Relaxed point defects in BaCaZnP2 (Cmc21)

Each is one defect in a periodic cell, named by the atoms that it adds and removes. Nearby atoms may have rearranged, and its site needn't be the most stable one. Unless it was free, the lattice is the bulk crystal's, which may come from another functional.

Zn in place of one P atom (Ba10Ca10P19Zn11, charge -2, atomic moments summing to 0.4 μB), relaxed in r2SCAN+rVV10:
50
Lattice="-8.4092 0 6.9314 -2.1023 -8.4123 -6.9314 2.1023 -8.4123 6.9314" pbc="T T T"
Ca -2.097 -7.96 -4.802
Ba -2.103 -11.804 -3.425
P -4.204 -9.352 -3.391
Zn -2.124 -5.631 -3.234
Zn -4.197 -6.833 -2.512
Ca -6.301 -8.819 -1.377
Ca -2.086 -8.754 -1.394
Ba -2.098 -5.043 -0.094
Ba -4.187 -13.426 0.044
Ba -6.281 -5.034 0.009
P -8.416 -7.525 0.076
P -4.223 -7.534 0.122
P 0.018 -7.532 0.132
P -6.293 -11.048 0.391
P -2.095 -11.016 0.357
P 0.014 -2.64 0.413
Zn -8.412 -9.916 1.032
Zn -4.2 -9.885 0.986
Zn -0.002 -9.912 1.022
Zn -2.092 -1.51 1.038
Ca -6.306 -7.993 2.112
Ca -2.098 -7.978 2.099
Ba -6.307 -11.812 3.505
Ba -2.217 -11.835 3.462
P -8.399 -9.356 3.536
Ba -8.367 -3.388 3.465
Ba -4.207 -3.422 3.495
P -4.2 -9.307 3.562
P -0.002 -9.344 3.556
P -4.306 -14.243 3.874
P -6.248 -5.812 3.879
P -2.084 -5.789 3.889
Zn -8.437 -6.801 4.399
Zn -6.354 -15.332 4.461
Zn -4.164 -6.921 4.456
Zn 0.006 -6.933 4.453
Ca -6.317 -8.793 5.548
Ca -2.086 -8.864 5.556
Ba -8.387 -13.396 6.976
P -4.191 -7.506 7.02
P -0.003 -7.519 7.003
Ba -6.311 -5.032 6.957
P -6.275 -11.02 7.291
P -2.091 -11.048 7.34
Zn -4.194 -9.911 7.923
Ca -6.307 -8.014 9.035
Ca -2.097 -8.004 9.031
P -4.192 -9.332 10.483
P -6.34 -5.803 10.778
Ca -6.315 -8.856 12.503

One Zn vacancy (Ba20Ca20P40Zn19, charge -2), relaxed in r2SCAN+rVV10:
99
Lattice="0 0 -13.8628 10.5114 8.4123 -6.9314 10.5114 -8.4123 -6.9314" pbc="T T T"
P 18.928 -0.912 -24.214
P 16.823 2.611 -23.878
Zn 14.706 1.471 -23.259
Zn 18.926 1.49 -23.294
Ca 16.829 -0.413 -22.193
Ca 12.563 -0.452 -22.14
Ba 10.511 -4.863 -20.758
Ba 12.63 3.377 -20.769
P 14.714 0.884 -20.739
P 18.933 0.91 -20.745
P 12.774 -2.684 -20.463
P 16.896 -2.628 -20.437
P 10.509 5.799 -20.443
Zn 14.763 -1.551 -19.884
Zn 18.945 -1.496 -19.822
Ca 8.586 0.181 -18.804
Ca 12.435 0.18 -18.806
Ca 10.509 -7.979 -18.75
Ca 16.806 0.392 -18.743
Ba 8.421 -3.396 -17.395
Ba 12.6 -3.397 -17.395
Ba 10.51 4.967 -17.352
P 6.31 -0.928 -17.279
P 14.711 -0.929 -17.281
P 18.922 -0.904 -17.271
Ba 6.324 4.993 -17.313
Ba 14.695 4.995 -17.312
P 10.511 -0.951 -17.059
P 10.51 -5.796 -16.967
P 8.426 2.557 -17.012
P 12.597 2.558 -17.014
P 16.801 2.6 -16.984
Zn 6.342 1.446 -16.424
Zn 14.682 1.446 -16.431
Zn 18.913 1.489 -16.358
Zn 10.513 1.421 -16.332
Ca 4.222 -0.417 -15.262
Ca 16.799 -0.416 -15.263
Ca 10.51 7.987 -15.27
Ca 8.414 -0.452 -15.214
Ca 12.609 -0.452 -15.216
Ba 10.51 -4.974 -13.872
Ba 4.278 3.376 -13.874
Ba 8.433 3.37 -13.885
Ba 12.59 3.369 -13.885
Ba 16.746 3.374 -13.876
Ba 6.311 -5.011 -13.848
Ba 14.711 -5.01 -13.848
P 2.109 0.921 -13.815
P 6.324 0.879 -13.8
P 14.698 0.878 -13.804
P 18.914 0.92 -13.817
P 10.512 0.916 -13.732
P 4.209 -2.614 -13.474
P 16.811 -2.615 -13.476
P 10.51 5.784 -13.495
P 8.402 -2.641 -13.422
P 12.617 -2.641 -13.424
Zn 2.095 -1.482 -12.905
Zn 6.308 -1.491 -12.85
Zn 14.711 -1.492 -12.853
Zn 18.922 -1.482 -12.905
Zn 10.509 -1.497 -12.83
Ca 10.512 -7.976 -11.791
Ca 4.206 0.415 -11.793
Ca 8.409 0.422 -11.757
Ca 12.613 0.421 -11.757
Ca 16.814 0.415 -11.794
P 2.089 -0.911 -10.351
Ba 6.295 5.001 -10.412
Ba 10.511 5.004 -10.385
Ba 14.725 5.002 -10.413
Ba 8.389 -3.406 -10.322
Ba 12.631 -3.406 -10.322
P 6.296 -0.909 -10.322
P 10.51 -0.908 -10.313
P 14.725 -0.911 -10.322
P 10.511 -5.788 -10.002
P 4.199 2.611 -10.014
P 8.387 2.646 -10.041
P 12.635 2.645 -10.04
Zn 2.094 1.491 -9.431
Zn 6.319 1.472 -9.395
Zn 10.51 1.547 -9.369
Ca 8.459 -0.451 -8.276
Ca 4.193 -0.41 -8.331
Ca 10.511 8.025 -8.328
P 10.511 1.069 -6.955
P 2.089 0.91 -6.883
P 6.309 0.885 -6.875
Ba 8.393 3.378 -6.906
P 8.247 -2.682 -6.599
P 4.126 -2.628 -6.577
Zn 2.076 -1.496 -5.967
Zn 6.257 -1.549 -6.025
Ca 4.214 0.392 -4.878
P 2.098 -0.904 -3.408
P 4.221 2.599 -3.117
Zn 2.111 1.491 -2.487
